Relaxed structures from a DFT study of the reaction GaH(g) → GaH* (adsorption of a growth species) on clean AlN(11-20)

They can include metastable forms, forms that only their symmetry keeps from distorting, and reference structures, such as a clean host or a free molecule. Many lattices were held, and may come from another functional. Learned potentials proposed many of the starting structures, and made any amorphous part.

A slab (40 Al, 1 Ga, 17 H and 40 N atoms), relaxed in r2SCAN+rVV10 with the first 32 atoms held:
98
Lattice="10.7519 0 0 0 9.9456 0 0 0 22.5" pbc="T T F"
H 3.729 1.994 6
H 9.105 1.994 6
H 1.647 4.48 6
H 7.022 4.48 6
H 3.729 6.966 6
H 9.105 6.966 6
H 1.647 9.453 6
H 7.022 9.453 6
H 1.376 2.213 6.469
H 6.752 2.213 6.469
H 4 4.699 6.469
H 9.376 4.699 6.469
H 1.376 7.186 6.469
H 6.752 7.186 6.469
H 4 9.672 6.469
H 9.376 9.672 6.469
Al 0.896 0 7.3
Al 6.272 0 7.3
N 0.896 1.898 7.3
N 6.272 1.898 7.3
Al 4.48 2.486 7.3
Al 9.856 2.486 7.3
N 4.48 4.385 7.3
N 9.856 4.385 7.3
Al 0.896 4.973 7.3
Al 6.272 4.973 7.3
N 0.896 6.871 7.3
N 6.272 6.871 7.3
Al 4.48 7.459 7.3
Al 9.856 7.459 7.3
N 4.48 9.357 7.3
N 9.856 9.357 7.3
Al 3.562 0.023 8.845
Al 8.933 0.02 8.843
Al 1.819 2.513 8.839
Al 7.191 2.509 8.846
Al 3.559 4.992 8.846
Al 8.938 4.995 8.846
Al 1.818 7.476 8.845
Al 7.192 7.479 8.845
N 3.6 1.912 8.87
N 8.973 1.908 8.861
N 1.773 4.398 8.872
N 7.156 4.396 8.86
N 3.599 6.881 8.86
N 8.975 6.883 8.861
N 1.78 9.368 8.858
N 7.154 9.368 8.862
Al 0.881 0.003 10.381
Al 6.263 0.016 10.394
N 0.898 1.906 10.389
N 6.295 1.914 10.398
Al 4.503 2.505 10.408
Al 9.857 2.511 10.387
N 4.471 4.402 10.386
N 9.843 4.404 10.391
Al 0.884 4.995 10.421
Al 6.267 4.987 10.395
N 0.911 6.893 10.392
N 6.288 6.888 10.392
Al 4.493 7.472 10.391
Al 9.868 7.472 10.392
N 4.469 9.374 10.388
N 9.84 9.374 10.391
Al 1.825 2.511 11.911
N 1.794 9.369 11.947
Al 3.58 0.007 11.985
Al 8.941 0.003 11.989
N 3.589 1.903 11.965
N 8.975 1.898 11.963
Al 7.174 2.496 12.008
N 1.786 4.387 11.977
N 7.183 4.391 11.956
Al 3.572 4.975 11.983
Al 8.968 4.99 12.001
N 3.585 6.875 11.951
N 8.964 6.886 11.958
Al 1.803 7.454 11.997
Al 7.183 7.467 11.993
N 7.165 9.364 11.96
Al 0.749 0.073 13.301
Al 6.11 0.112 13.32
Al 9.993 2.63 13.307
Al 6.124 5.084 13.306
Al 4.638 7.561 13.313
Al 10.023 7.569 13.312
Al 4.6 2.568 13.44
N 0.927 1.887 13.524
N 6.272 1.877 13.494
N 4.494 4.37 13.454
N 9.874 4.382 13.479
Al 0.826 5.059 13.504
N 0.902 6.871 13.488
N 6.279 6.853 13.483
N 4.477 9.33 13.475
N 9.86 9.351 13.483
Ga 2.326 2.669 14.807
H 1.588 4.27 14.865

A slab (40 Al, 1 Ga, 17 H and 40 N atoms), relaxed in r2SCAN+rVV10 with the first 32 atoms held:
98
Lattice="10.7519 0 0 0 9.9456 0 0 0 22.5" pbc="T T F"
H 3.729 1.994 6
H 9.105 1.994 6
H 1.647 4.48 6
H 7.022 4.48 6
H 3.729 6.966 6
H 9.105 6.966 6
H 1.647 9.453 6
H 7.022 9.453 6
H 1.376 2.213 6.469
H 6.752 2.213 6.469
H 4 4.699 6.469
H 9.376 4.699 6.469
H 1.376 7.186 6.469
H 6.752 7.186 6.469
H 4 9.672 6.469
H 9.376 9.672 6.469
Al 0.896 0 7.3
Al 6.272 0 7.3
N 0.896 1.898 7.3
N 6.272 1.898 7.3
Al 4.48 2.486 7.3
Al 9.856 2.486 7.3
N 4.48 4.385 7.3
N 9.856 4.385 7.3
Al 0.896 4.973 7.3
Al 6.272 4.973 7.3
N 0.896 6.871 7.3
N 6.272 6.871 7.3
Al 4.48 7.459 7.3
Al 9.856 7.459 7.3
N 4.48 9.357 7.3
N 9.856 9.357 7.3
Al 3.557 0.02 8.843
Al 8.94 0.023 8.845
Al 1.814 2.508 8.846
Al 7.196 2.51 8.838
Al 3.559 4.995 8.845
Al 8.936 4.991 8.846
Al 1.816 7.479 8.846
Al 7.194 7.477 8.844
N 3.597 1.908 8.86
N 8.977 1.912 8.868
N 1.779 4.395 8.861
N 7.149 4.397 8.871
N 3.599 6.883 8.862
N 8.975 6.88 8.86
N 1.778 9.367 8.862
N 7.157 9.367 8.858
Al 0.889 0.013 10.396
Al 6.257 0.003 10.382
N 0.921 1.912 10.397
N 6.272 1.906 10.385
Al 4.479 2.511 10.386
Al 9.88 2.501 10.411
N 4.463 4.405 10.394
N 9.847 4.4 10.386
Al 0.89 4.985 10.396
Al 6.255 4.996 10.414
N 0.914 6.886 10.394
N 6.286 6.893 10.394
Al 4.489 7.473 10.394
Al 9.87 7.47 10.391
N 4.463 9.373 10.392
N 9.848 9.37 10.386
Al 7.207 2.497 11.906
N 7.173 9.368 11.947
Al 3.569 0.006 11.991
Al 8.959 0.009 11.981
N 3.599 1.901 11.963
N 8.966 1.899 11.955
Al 1.792 2.495 12.011
N 1.8 4.389 11.962
N 7.159 4.386 11.972
Al 3.584 4.989 12.006
Al 8.95 4.97 11.982
N 3.59 6.887 11.966
N 8.96 6.87 11.951
Al 1.804 7.46 11.999
Al 7.183 7.459 11.994
N 1.794 9.358 11.964
Al 0.737 0.112 13.32
Al 6.144 0.089 13.309
Al 4.631 2.62 13.301
Al 0.723 5.067 13.311
Al 4.649 7.584 13.314
Al 10.013 7.56 13.312
N 0.891 1.876 13.492
N 6.325 1.897 13.518
Al 9.947 2.533 13.463
N 9.845 4.346 13.461
N 4.5 4.375 13.483
Al 6.182 5.082 13.473
N 0.894 6.837 13.484
N 6.28 6.879 13.491
N 9.855 9.328 13.471
N 4.498 9.365 13.484
H 8.835 2.162 14.822
Ga 7.44 3.191 14.77
